Relaxed structures from a DFT study of Li on Al's site next to interstitial H in AlN (P63mc)

They can include metastable forms and reference structures, such as a clean host or a free molecule. Learned potentials proposed many of the starting structures, and made any amorphous part.

A periodic cell (Al149HLiN150, charge +1, net moment 2 μB), relaxed in r2SCAN:
301
Lattice="15.5355 0 0 -7.7677 13.4541 0 0 0 14.9367" pbc="T T T"
Al 0.011 1.801 0.003
Al 3.107 1.797 0.002
Al 6.204 1.795 0.002
Al 9.278 1.817 0.015
Al 12.468 1.817 0.023
Al -1.543 4.493 0.006
Al 1.555 4.485 0.002
Al 4.656 4.483 0.001
Al 7.754 4.491 0.004
Al 10.872 4.491 0.003
Al -3.108 7.178 0.001
Al 0.001 7.171 0.004
Al 3.102 7.168 0.002
Al 6.212 7.162 0.004
Al 9.321 7.177 0.001
Al 4.658 9.819 0.015
Al -4.66 9.866 0.001
Al -1.553 9.868 0.001
Al 1.555 9.869 0.005
Al 7.77 9.862 0.003
Al -6.203 12.564 0.006
Al -3.111 12.562 0.004
Al 0.002 12.559 0.005
Al 6.253 12.582 0.023
H 3.025 12.511 1.04
N -0.004 1.793 1.903
N 3.105 1.795 1.901
N 6.214 1.793 1.902
N 9.319 1.793 1.905
N 12.429 1.793 1.91
N -1.554 4.484 1.902
N 1.552 4.484 1.901
N 4.658 4.484 1.901
N 7.764 4.485 1.902
N 10.873 4.483 1.902
N -3.108 7.175 1.9
N -0.001 7.173 1.902
N 3.105 7.177 1.902
N 6.212 7.174 1.902
N 9.319 7.175 1.9
N -4.663 9.867 1.9
N -1.554 9.867 1.902
N 1.553 9.867 1.908
N 4.658 9.867 1.905
N 7.764 9.868 1.902
N -6.216 12.559 1.902
N -3.111 12.559 1.902
N -0.001 12.558 1.908
N 6.213 12.559 1.91
N 3.105 12.557 2.05
Al 1.555 0.899 2.494
Al 4.657 0.898 2.493
Al 7.761 0.895 2.502
Al 10.872 0.941 2.53
Al 13.986 0.9 2.509
Al 0.001 3.589 2.494
Al 3.105 3.588 2.492
Al 6.21 3.588 2.493
Al 9.316 3.596 2.497
Al 12.429 3.598 2.499
Al -1.556 6.28 2.493
Al 1.552 6.277 2.493
Al 4.657 6.276 2.493
Al 7.767 6.279 2.493
Al 10.873 6.281 2.491
Al -3.109 8.969 2.49
Al -0.005 8.964 2.493
Al 3.101 8.966 2.502
Al 6.218 8.963 2.497
Al 9.322 8.969 2.491
Al 1.508 11.635 2.536
Al 4.696 11.637 2.53
Al -4.661 11.659 2.493
Al -1.562 11.66 2.493
Al 7.776 11.658 2.499
N 1.552 0.897 4.392
N 4.659 0.897 4.391
N 7.767 0.897 4.4
N 10.873 0.9 4.413
N 13.979 0.896 4.403
N -0.002 3.588 4.392
N 3.105 3.588 4.391
N 6.212 3.588 4.39
N 9.319 3.586 4.394
N 12.427 3.586 4.395
N -1.556 6.278 4.391
N 1.552 6.278 4.391
N 4.659 6.278 4.39
N 7.766 6.279 4.39
N 10.873 6.278 4.389
N -3.109 8.969 4.389
N -0.001 8.969 4.393
N 3.106 8.971 4.4
N 6.211 8.97 4.394
N 9.319 8.97 4.389
N -4.663 11.66 4.391
N -1.555 11.661 4.393
N 1.548 11.658 4.418
N 4.661 11.659 4.413
N 7.765 11.661 4.395
Al 0.003 1.797 4.984
Al 3.106 1.795 4.981
Al 6.209 1.796 4.982
Al 9.315 1.797 4.996
Al 12.429 1.798 4.998
Al -1.553 4.487 4.982
Al 1.553 4.485 4.981
Al 4.658 4.484 4.981
Al 7.763 4.486 4.981
Al 10.873 4.488 4.982
Al -3.109 7.176 4.98
Al -0.002 7.174 4.981
Al 3.105 7.172 4.982
Al 6.212 7.173 4.981
Al 9.32 7.176 4.98
Al -4.662 9.866 4.98
Al -1.557 9.865 4.98
Al 1.549 9.859 4.995
Al 4.66 9.861 4.996
Al 7.768 9.865 4.982
Al -6.213 12.558 4.982
Al -3.111 12.558 4.981
Al -0.009 12.558 4.995
Al 3.104 12.556 5.005
Al 6.217 12.558 4.997
N 0.001 1.795 6.881
N 3.105 1.794 6.88
N 6.21 1.795 6.879
N 9.32 1.795 6.893
N 12.426 1.795 6.895
N -1.554 4.485 6.88
N 1.552 4.485 6.88
N 4.658 4.485 6.879
N 7.765 4.485 6.879
N 10.873 4.487 6.88
N -3.109 7.176 6.879
N -0.002 7.175 6.879
N 3.105 7.173 6.879
N 6.212 7.174 6.879
N 9.32 7.176 6.879
N -4.662 9.866 6.879
N -1.556 9.866 6.879
N 1.551 9.866 6.892
N 4.66 9.867 6.893
N 7.768 9.865 6.88
N -6.215 12.558 6.88
N -3.11 12.558 6.879
N -0.003 12.557 6.892
N 3.106 12.558 6.9
N 6.213 12.556 6.895
Al 1.554 0.898 7.47
Al 4.657 0.897 7.469
Al 7.759 0.899 7.469
Al 10.872 0.898 7.481
Al 13.986 0.901 7.468
Al 0 3.59 7.47
Al 3.105 3.588 7.469
Al 6.211 3.589 7.469
Al 9.318 3.595 7.468
Al 12.427 3.596 7.468
Al -1.556 6.28 7.469
Al 1.551 6.277 7.469
Al 4.659 6.277 7.469
Al 7.767 6.279 7.468
Al 10.873 6.282 7.469
Al -3.11 8.969 7.469
Al -0.007 8.966 7.47
Al 3.104 8.962 7.469
Al 6.218 8.965 7.468
Al 9.322 8.968 7.469
Al -4.661 11.659 7.469
Al -1.561 11.657 7.47
Al 1.549 11.659 7.479
Al 4.659 11.659 7.481
Al 7.773 11.657 7.468
N 1.553 0.897 9.37
N 4.658 0.897 9.369
N 7.759 0.9 9.364
N 10.872 0.896 9.393
N 13.987 0.901 9.366
N -0.001 3.589 9.37
N 3.105 3.588 9.369
N 6.212 3.589 9.369
N 9.319 3.596 9.365
N 12.427 3.595 9.367
N -1.556 6.28 9.369
N 1.551 6.278 9.369
N 4.659 6.278 9.369
N 7.767 6.279 9.368
N 10.874 6.281 9.369
N -3.109 8.969 9.37
N -0.006 8.967 9.367
N 3.104 8.962 9.364
N 6.219 8.965 9.365
N 9.322 8.969 9.369
N -4.661 11.659 9.369
N -1.56 11.658 9.367
N 1.553 11.661 9.386
N 4.658 11.66 9.393
N 7.773 11.657 9.367
Al 9.304 1.805 9.936
Al 12.439 1.805 9.937
Al 4.661 9.847 9.936
Al 1.549 9.854 9.946
Al -0.014 12.561 9.946
Al 6.228 12.563 9.937
Al 0.006 1.798 9.957
Al 3.106 1.795 9.958
Al 6.206 1.797 9.957
Al -1.552 4.489 9.956
Al 1.553 4.485 9.958
Al 4.658 4.484 9.957
Al 7.762 4.488 9.955
Al 10.873 4.49 9.956
Al -3.108 7.177 9.958
Al -0.002 7.174 9.957
Al 3.105 7.169 9.957
Al 6.214 7.171 9.955
Al 9.32 7.176 9.957
Al -4.661 9.866 9.958
Al -1.557 9.865 9.959
Al 7.77 9.863 9.956
Al -6.21 12.558 9.956
Al -3.111 12.558 9.957
Al 3.101 12.555 9.968
N 9.299 1.81 11.835
N 12.446 1.809 11.838
N 1.551 9.848 11.841
N 4.662 9.84 11.835
N -0.018 12.566 11.841
N 6.235 12.566 11.838
N 0.002 1.796 11.859
N 3.105 1.795 11.858
N 6.208 1.796 11.858
N -1.552 4.488 11.858
N 1.553 4.484 11.858
N 4.658 4.484 11.858
N 7.762 4.488 11.856
N 10.873 4.485 11.859
N -3.108 7.176 11.859
N -0.002 7.173 11.858
N 3.105 7.171 11.858
N 6.213 7.17 11.856
N 9.32 7.176 11.858
N -4.662 9.867 11.859
N -1.554 9.867 11.86
N 7.766 9.866 11.859
N -6.211 12.559 11.858
N -3.111 12.559 11.858
N 3.108 12.559 11.919
Al 10.869 0.953 12.348
Al 4.705 11.629 12.348
Al 1.556 0.898 12.446
Al 4.656 0.898 12.447
Al 7.756 0.899 12.443
Al 13.99 0.903 12.441
Al 0.002 3.591 12.446
Al 3.105 3.588 12.447
Al 6.209 3.589 12.446
Al 9.313 3.6 12.441
Al 12.432 3.601 12.441
Al -1.555 6.281 12.446
Al 1.551 6.276 12.447
Al 4.658 6.275 12.446
Al 7.767 6.279 12.445
Al 10.874 6.282 12.447
Al -3.108 8.97 12.448
Al -0.005 8.962 12.449
Al 3.102 8.959 12.443
Al 6.22 8.957 12.441
Al 9.323 8.968 12.447
Al 1.5 11.63 12.416
Al -4.66 11.659 12.446
Al -1.563 11.661 12.449
Al 7.78 11.658 12.441
Li 3.129 12.571 14.064
N 1.554 0.898 14.348
N 4.656 0.898 14.348
N 7.761 0.9 14.345
N 13.987 0.901 14.347
N 10.874 1.102 14.258
N 0 3.589 14.348
N 3.105 3.587 14.347
N 6.21 3.588 14.348
N 9.312 3.602 14.344
N 12.432 3.598 14.345
N -1.556 6.279 14.347
N 1.551 6.276 14.348
N 4.658 6.277 14.348
N 7.767 6.28 14.346
N 10.874 6.28 14.348
N -3.108 8.97 14.348
N -0.003 8.96 14.35
N 3.105 8.964 14.345
N 6.221 8.956 14.344
N 9.321 8.97 14.348
N 1.463 11.609 14.295
N 4.837 11.559 14.258
N -4.662 11.659 14.347
N -1.564 11.664 14.35
N 7.778 11.659 14.345

A periodic cell (Al149HLiN150, net moment 1 μB), relaxed in r2SCAN:
301
Lattice="15.5355 0 0 -7.7677 13.4541 0 0 0 14.9367" pbc="T T T"
Al -0.009 1.789 0
Al 3.102 1.796 0.001
Al 6.209 1.803 0.001
Al -1.552 4.484 0.003
Al 1.552 4.48 0.001
Al 4.657 4.483 0.002
Al 7.762 4.491 0.003
Al -3.108 7.175 0.001
Al 0.001 7.164 0.004
Al 3.112 7.167 0.001
Al 6.216 7.168 0.003
Al 9.32 7.175 0
Al 1.567 9.82 0.018
Al -4.661 9.867 0.001
Al -1.553 9.867 0.002
Al -6.215 12.56 0.003
Al -3.117 12.565 0.004
Al -0.034 12.593 0.018
H 3.166 12.592 1.059
N -0.003 1.793 1.903
N 3.106 1.794 1.902
N 6.213 1.795 1.904
N 9.316 1.8 1.907
N 12.426 1.795 1.906
N -1.551 4.487 1.903
N 1.553 4.484 1.902
N 4.658 4.483 1.902
N 7.762 4.487 1.905
N 10.874 4.486 1.902
N -3.105 7.177 1.901
N 0.001 7.175 1.903
N 3.107 7.175 1.904
N 6.213 7.17 1.905
N 9.321 7.176 1.901
N -4.659 9.868 1.901
N -1.55 9.869 1.903
N 1.557 9.865 1.908
N 4.663 9.86 1.907
N 7.768 9.866 1.902
N -6.211 12.559 1.903
N -3.107 12.559 1.903
N 0 12.561 1.908
N 6.214 12.556 1.906
N 3.106 12.557 2.07
Al 1.551 0.898 2.49
Al 4.658 0.9 2.492
Al 7.768 0.906 2.499
Al 10.872 0.946 2.521
Al 13.978 0.895 2.49
Al -0.001 3.586 2.49
Al 3.105 3.587 2.492
Al 6.212 3.59 2.492
Al 9.317 3.595 2.489
Al 12.43 3.591 2.487
Al -1.554 6.278 2.492
Al 1.555 6.276 2.492
Al 4.661 6.276 2.492
Al 7.768 6.279 2.492
Al 10.875 6.279 2.488
Al -3.108 8.97 2.49
Al -0.003 8.964 2.496
Al 3.115 8.966 2.499
Al 6.218 8.963 2.489
Al 9.321 8.97 2.488
Al 1.517 11.64 2.527
Al 4.701 11.634 2.521
Al -4.662 11.66 2.492
Al -1.56 11.661 2.496
Al 7.771 11.661 2.487
N 1.553 0.897 4.39
N 4.659 0.897 4.391
N 7.767 0.897 4.399
N 10.873 0.903 4.411
N 13.98 0.896 4.394
N 0 3.588 4.39
N 3.106 3.588 4.391
N 6.213 3.588 4.392
N 9.32 3.59 4.392
N 12.428 3.589 4.39
N -1.554 6.28 4.391
N 1.553 6.278 4.391
N 4.66 6.278 4.392
N 7.769 6.28 4.392
N 10.875 6.28 4.389
N -3.106 8.971 4.39
N 0.001 8.97 4.394
N 3.107 8.969 4.399
N 6.215 8.968 4.392
N 9.323 8.97 4.389
N -4.66 11.66 4.391
N -1.553 11.662 4.394
N 1.549 11.658 4.411
N 4.665 11.656 4.411
N 7.769 11.66 4.39
Al 0 1.794 4.979
Al 3.105 1.794 4.981
Al 6.211 1.796 4.981
Al 9.318 1.8 4.991
Al 12.431 1.798 4.988
Al -1.554 4.485 4.979
Al 1.552 4.484 4.981
Al 4.659 4.484 4.981
Al 7.766 4.487 4.98
Al 10.875 4.487 4.978
Al -3.108 7.176 4.98
Al 0 7.173 4.981
Al 3.107 7.172 4.981
Al 6.215 7.174 4.98
Al 9.322 7.176 4.979
Al -4.661 9.866 4.98
Al -1.555 9.866 4.982
Al 1.554 9.862 4.994
Al 4.664 9.861 4.991
Al 7.769 9.866 4.978
Al -6.214 12.558 4.979
Al -3.109 12.559 4.981
Al -0.004 12.56 4.994
Al 3.109 12.559 4.995
Al 6.219 12.558 4.988
N 0.001 1.795 6.878
N 3.106 1.794 6.88
N 6.211 1.795 6.879
N 9.32 1.796 6.888
N 12.428 1.796 6.886
N -1.553 4.486 6.878
N 1.553 4.484 6.88
N 4.659 4.484 6.88
N 7.766 4.486 6.878
N 10.875 4.487 6.877
N -3.107 7.176 6.88
N 0 7.175 6.88
N 3.106 7.173 6.879
N 6.214 7.174 6.878
N 9.322 7.176 6.879
N -4.66 9.867 6.88
N -1.555 9.866 6.88
N 1.553 9.867 6.891
N 4.662 9.865 6.888
N 7.769 9.866 6.877
N -6.214 12.558 6.878
N -3.108 12.558 6.88
N 0 12.557 6.891
N 3.107 12.558 6.89
N 6.215 12.557 6.886
Al 1.552 0.897 7.469
Al 4.658 0.898 7.47
Al 7.764 0.902 7.468
Al 10.875 0.898 7.476
Al 13.984 0.899 7.469
Al -0.001 3.588 7.469
Al 3.106 3.587 7.47
Al 6.213 3.589 7.469
Al 9.321 3.593 7.468
Al 12.428 3.592 7.468
Al -1.555 6.278 7.469
Al 1.553 6.277 7.47
Al 4.661 6.277 7.469
Al 7.768 6.279 7.469
Al 10.874 6.279 7.47
Al -3.109 8.969 7.47
Al -0.004 8.967 7.469
Al 3.109 8.964 7.468
Al 6.219 8.967 7.468
Al 9.321 8.969 7.47
Al -4.662 11.66 7.469
Al -1.558 11.659 7.469
Al 1.556 11.662 7.48
Al 4.662 11.66 7.476
Al 7.77 11.658 7.468
N 1.552 0.897 9.369
N 4.658 0.897 9.369
N 7.761 0.902 9.362
N 10.874 0.896 9.378
N 13.984 0.899 9.363
N -0.001 3.588 9.369
N 3.106 3.587 9.369
N 6.213 3.589 9.368
N 9.321 3.594 9.364
N 12.427 3.593 9.365
N -1.555 6.279 9.369
N 1.552 6.277 9.369
N 4.661 6.277 9.368
N 7.768 6.279 9.367
N 10.875 6.28 9.37
N -3.108 8.969 9.37
N -0.005 8.967 9.367
N 3.108 8.962 9.362
N 6.219 8.966 9.364
N 9.322 8.969 9.37
N -4.661 11.66 9.369
N -1.559 11.658 9.367
N 1.557 11.663 9.388
N 4.659 11.661 9.378
N 7.771 11.657 9.365
Al 9.314 1.802 9.949
Al 1.555 9.855 9.942
Al 4.663 9.857 9.949
Al -0.01 12.565 9.942
Al -0.001 1.794 9.96
Al 3.104 1.794 9.959
Al 6.21 1.797 9.959
Al 12.434 1.8 9.952
Al -1.555 4.485 9.959
Al 1.552 4.483 9.959
Al 4.659 4.484 9.959
Al 7.767 4.487 9.958
Al 10.874 4.486 9.961
Al -3.108 7.175 9.96
Al -0.001 7.172 9.958
Al 3.107 7.171 9.959
Al 6.215 7.174 9.958
Al 9.321 7.176 9.96
Al -4.662 9.866 9.96
Al -1.556 9.866 9.959
Al 7.768 9.866 9.961
Al -6.215 12.557 9.959
Al -3.111 12.558 9.958
Al 3.115 12.563 9.982
Al 6.221 12.56 9.952
N 9.301 1.809 11.835
N 12.44 1.806 11.84
N 1.553 9.848 11.838
N 4.663 9.842 11.835
N -0.017 12.567 11.838
N 6.23 12.562 11.84
N 0 1.794 11.859
N 3.104 1.794 11.859
N 6.208 1.797 11.858
N -1.552 4.487 11.858
N 1.552 4.483 11.859
N 4.658 4.483 11.858
N 7.763 4.488 11.856
N 10.874 4.485 11.861
N -3.107 7.177 11.86
N -0.001 7.173 11.858
N 3.106 7.169 11.858
N 6.214 7.17 11.856
N 9.321 7.176 11.86
N -4.66 9.867 11.86
N -1.552 9.868 11.86
N 7.767 9.866 11.861
N -6.212 12.558 11.858
N -3.11 12.559 11.858
N 3.114 12.562 11.91
Al 1.551 0.897 12.449
Al 4.657 0.899 12.448
Al 7.765 0.906 12.444
Al 13.978 0.895 12.449
Al 10.868 0.956 12.442
Al -0.002 3.586 12.449
Al 3.105 3.587 12.448
Al 6.212 3.591 12.448
Al -1.555 6.277 12.448
Al 1.553 6.275 12.448
Al 4.662 6.276 12.448
Al 7.767 6.279 12.45
Al -3.108 8.969 12.449
Al -0.001 8.964 12.443
Al 3.114 8.963 12.444
Al 1.529 11.646 12.363
Al 4.708 11.626 12.442
Al -4.663 11.661 12.448
Al -1.56 11.663 12.443
Al 9.315 3.594 12.453
Al 12.43 3.59 12.454
Al 10.874 6.279 12.45
Al 6.216 8.961 12.453
Al 9.32 8.969 12.45
Al 7.77 11.661 12.454
Li 3.163 12.59 14.17
N 1.553 0.899 14.35
N 4.658 0.9 14.35
N 7.759 0.908 14.346
N 13.978 0.895 14.348
N 10.856 1.018 14.296
N 0.001 3.587 14.35
N 3.105 3.587 14.348
N 6.209 3.592 14.349
N -1.552 6.281 14.349
N 1.554 6.275 14.35
N 4.661 6.273 14.349
N 7.768 6.279 14.349
N 10.876 6.282 14.35
N -3.105 8.971 14.35
N -0.003 8.96 14.347
N 3.112 8.957 14.346
N 9.324 8.969 14.35
N 1.369 11.554 14.261
N 4.756 11.584 14.296
N -4.659 11.661 14.349
N -1.564 11.663 14.347
N 9.304 3.609 14.351
N 12.437 3.6 14.352
N 6.224 8.945 14.351
N 7.782 11.662 14.352
Al 9.332 1.802 14.93
Al 12.406 1.782 14.929
Al 10.872 4.482 14.934
Al 4.673 9.872 14.93
Al 7.764 9.866 14.934
Al 6.192 12.544 14.929

A periodic cell (Al149HLiN150, charge -1), relaxed in r2SCAN:
301
Lattice="15.5355 0 0 -7.7677 13.4541 0 0 0 14.9367" pbc="T T T"
Al -0.006 1.791 -0.001
Al 3.106 1.796 0.001
Al 6.218 1.791 -0.001
Al -1.551 4.487 0.002
Al 1.554 4.484 0.001
Al 4.658 4.484 0.001
Al 7.762 4.487 0.002
Al -3.107 7.175 0
Al -0.001 7.172 0.002
Al 3.106 7.181 -0.001
Al 6.212 7.172 0.002
Al 9.318 7.175 0
Al -4.662 9.868 0
Al -6.212 12.56 0.002
Al -3.112 12.56 0.002
H 3.107 12.554 1.076
N 0 1.795 1.904
N 3.106 1.796 1.903
N 6.211 1.795 1.904
N 9.316 1.799 1.906
N 12.431 1.799 1.906
N -1.55 4.487 1.905
N 1.554 4.484 1.903
N 4.658 4.484 1.903
N 7.761 4.487 1.905
N 10.873 4.485 1.902
N -3.108 7.175 1.902
N -0.001 7.17 1.905
N 3.106 7.174 1.904
N 6.213 7.17 1.905
N 9.319 7.175 1.902
N -4.662 9.867 1.902
N -1.555 9.866 1.902
N 1.55 9.861 1.906
N 4.661 9.861 1.906
N 7.767 9.866 1.902
N -6.211 12.56 1.905
N -3.113 12.56 1.905
N -0.007 12.559 1.906
N 6.219 12.559 1.906
N 3.106 12.557 2.088
Al 1.552 0.899 2.489
Al 4.659 0.899 2.489
Al 7.768 0.896 2.486
Al 10.873 0.944 2.51
Al 13.979 0.896 2.486
Al 0 3.587 2.489
Al 3.106 3.588 2.491
Al 6.212 3.587 2.489
Al 9.316 3.59 2.484
Al 12.431 3.59 2.484
Al -1.555 6.279 2.49
Al 1.553 6.278 2.489
Al 4.658 6.278 2.489
Al 7.766 6.279 2.49
Al 10.873 6.278 2.487
Al -3.108 8.97 2.487
Al -0.001 8.966 2.484
Al 3.106 8.972 2.486
Al 6.213 8.966 2.484
Al 9.319 8.97 2.487
Al 1.511 11.637 2.511
Al 4.7 11.637 2.511
Al -4.662 11.661 2.49
Al -1.558 11.663 2.484
Al 7.77 11.663 2.484
N 1.553 0.898 4.391
N 4.658 0.898 4.391
N 7.766 0.898 4.393
N 10.873 0.905 4.406
N 13.981 0.898 4.393
N 0 3.589 4.391
N 3.106 3.588 4.392
N 6.212 3.589 4.391
N 9.319 3.59 4.39
N 12.428 3.59 4.39
N -1.556 6.279 4.392
N 1.552 6.278 4.391
N 4.659 6.278 4.391
N 7.767 6.279 4.392
N 10.873 6.28 4.389
N -3.109 8.969 4.389
N -0.003 8.968 4.39
N 3.106 8.969 4.393
N 6.214 8.968 4.39
N 9.321 8.969 4.389
N -4.662 11.659 4.392
N -1.557 11.66 4.39
N 1.545 11.656 4.407
N 4.667 11.656 4.407
N 7.769 11.66 4.39
Al -0.001 1.794 4.977
Al 3.106 1.794 4.98
Al 6.212 1.794 4.977
Al 9.317 1.797 4.984
Al 12.43 1.797 4.984
Al -1.555 4.485 4.978
Al 1.552 4.485 4.98
Al 4.659 4.485 4.98
Al 7.766 4.485 4.978
Al 10.873 4.486 4.976
Al -3.109 7.176 4.978
Al -0.002 7.175 4.978
Al 3.106 7.175 4.978
Al 6.213 7.175 4.978
Al 9.321 7.176 4.978
Al -4.662 9.866 4.978
Al -1.556 9.866 4.976
Al 1.551 9.863 4.984
Al 4.661 9.863 4.984
Al 7.767 9.866 4.976
Al -6.215 12.557 4.978
Al -3.109 12.557 4.978
Al -0.006 12.558 4.984
Al 3.106 12.557 4.982
Al 6.217 12.558 4.984
N 0.001 1.795 6.877
N 3.106 1.794 6.88
N 6.211 1.795 6.877
N 9.319 1.796 6.882
N 12.428 1.796 6.882
N -1.554 4.486 6.878
N 1.553 4.485 6.88
N 4.659 4.485 6.88
N 7.765 4.486 6.878
N 10.873 4.487 6.876
N -3.109 7.176 6.879
N -0.002 7.175 6.878
N 3.106 7.173 6.877
N 6.213 7.175 6.878
N 9.32 7.176 6.879
N -4.662 9.866 6.879
N -1.557 9.866 6.876
N 1.551 9.865 6.882
N 4.66 9.865 6.882
N 7.768 9.866 6.876
N -6.215 12.558 6.878
N -3.11 12.558 6.878
N -0.003 12.557 6.882
N 3.106 12.557 6.879
N 6.215 12.557 6.882
Al 1.552 0.897 7.469
Al 4.659 0.897 7.469
Al 7.764 0.898 7.467
Al 10.873 0.895 7.473
Al 13.982 0.898 7.467
Al -0.002 3.588 7.469
Al 3.106 3.588 7.47
Al 6.213 3.588 7.469
Al 9.32 3.59 7.468
Al 12.427 3.59 7.468
Al -1.555 6.279 7.469
Al 1.552 6.279 7.469
Al 4.659 6.279 7.469
Al 7.766 6.279 7.469
Al 10.873 6.278 7.47
Al -3.108 8.97 7.47
Al -0.003 8.969 7.468
Al 3.106 8.967 7.467
Al 6.215 8.969 7.468
Al 9.32 8.97 7.47
Al -4.662 11.66 7.469
Al -1.556 11.659 7.468
Al 1.554 11.661 7.473
Al 4.657 11.661 7.473
Al 7.768 11.659 7.468
N 1.553 0.897 9.368
N 4.659 0.897 9.368
N 7.762 0.899 9.359
N 10.873 0.894 9.371
N 13.984 0.899 9.359
N -0.001 3.588 9.368
N 3.106 3.588 9.369
N 6.213 3.588 9.368
N 9.32 3.592 9.363
N 12.427 3.592 9.363
N -1.555 6.279 9.368
N 1.552 6.278 9.368
N 4.66 6.278 9.368
N 7.767 6.279 9.368
N 10.873 6.279 9.37
N -3.109 8.97 9.37
N -0.005 8.968 9.364
N 3.106 8.965 9.36
N 6.217 8.968 9.364
N 9.32 8.969 9.37
N -4.662 11.66 9.368
N -1.558 11.658 9.364
N 1.555 11.662 9.371
N 4.657 11.662 9.371
N 7.77 11.658 9.364
Al -0.002 1.794 9.961
Al 3.106 1.793 9.96
Al 6.214 1.794 9.961
Al 9.317 1.795 9.954
Al 12.43 1.795 9.954
Al -1.556 4.485 9.961
Al 1.552 4.485 9.96
Al 4.66 4.485 9.96
Al 7.767 4.485 9.961
Al 10.873 4.483 9.963
Al -3.108 7.176 9.962
Al -0.002 7.177 9.961
Al 3.106 7.177 9.961
Al 6.213 7.177 9.961
Al 9.32 7.176 9.961
Al -4.662 9.867 9.962
Al -1.553 9.867 9.963
Al 1.553 9.863 9.954
Al 4.659 9.863 9.954
Al 7.765 9.867 9.963
Al -6.216 12.557 9.961
Al -3.108 12.557 9.961
Al -0.004 12.56 9.954
Al 3.106 12.557 9.992
Al 6.215 12.56 9.954
N 9.306 1.804 11.838
N 12.441 1.804 11.838
N 1.55 9.849 11.838
N 4.661 9.849 11.838
N -0.017 12.565 11.838
N 6.229 12.565 11.838
N 0.002 1.796 11.858
N 3.106 1.795 11.859
N 6.209 1.796 11.858
N -1.553 4.487 11.857
N 1.553 4.485 11.859
N 4.659 4.485 11.859
N 7.764 4.487 11.857
N 10.873 4.484 11.861
N -3.108 7.176 11.86
N -0.002 7.173 11.857
N 3.106 7.172 11.858
N 6.214 7.173 11.857
N 9.32 7.176 11.86
N -4.662 9.867 11.86
N -1.554 9.867 11.861
N 7.765 9.867 11.861
N -6.212 12.558 11.858
N -3.112 12.558 11.857
N 3.106 12.557 11.897
Al 7.77 0.895 12.45
Al 13.977 0.895 12.45
Al 3.106 3.588 12.449
Al 3.106 8.974 12.45
Al 1.551 0.897 12.45
Al 4.66 0.897 12.45
Al 10.873 0.935 12.461
Al -0.002 3.587 12.45
Al 6.213 3.587 12.45
Al 9.317 3.585 12.457
Al 12.43 3.585 12.457
Al -1.554 6.278 12.452
Al 1.552 6.28 12.45
Al 4.659 6.28 12.45
Al 7.765 6.278 12.452
Al 10.873 6.277 12.452
Al -3.107 8.971 12.452
Al 0.003 8.968 12.457
Al 6.209 8.968 12.457
Al 9.318 8.971 12.452
Al 1.52 11.642 12.461
Al 4.691 11.642 12.461
Al -4.662 11.662 12.452
Al -1.554 11.665 12.457
Al 7.765 11.665 12.457
N 7.76 0.901 14.348
N 13.987 0.901 14.348
N 10.873 1.026 14.3
N 3.106 3.588 14.349
N 3.106 8.962 14.348
N 1.441 11.596 14.3
N 4.771 11.596 14.301
Li 3.106 12.557 14.259
N 1.556 0.901 14.35
N 4.656 0.901 14.35
N 0.003 3.589 14.35
N 6.208 3.589 14.35
N 9.304 3.607 14.353
N 12.443 3.607 14.353
N -1.554 6.278 14.35
N 1.554 6.274 14.35
N 4.658 6.274 14.35
N 7.765 6.278 14.35
N 10.873 6.28 14.351
N -0.01 8.946 14.353
N 6.221 8.946 14.353
N -3.11 8.969 14.351
N 9.321 8.969 14.351
N -4.662 11.662 14.351
N -1.579 11.665 14.353
N 7.791 11.665 14.353
Al 9.341 1.784 14.922
Al 12.406 1.784 14.922
Al 10.873 4.477 14.932
Al -1.548 9.871 14.932
Al 1.55 9.89 14.922
Al 4.661 9.89 14.922
Al 7.759 9.871 14.932
Al 0.018 12.544 14.923
Al 6.193 12.544 14.922
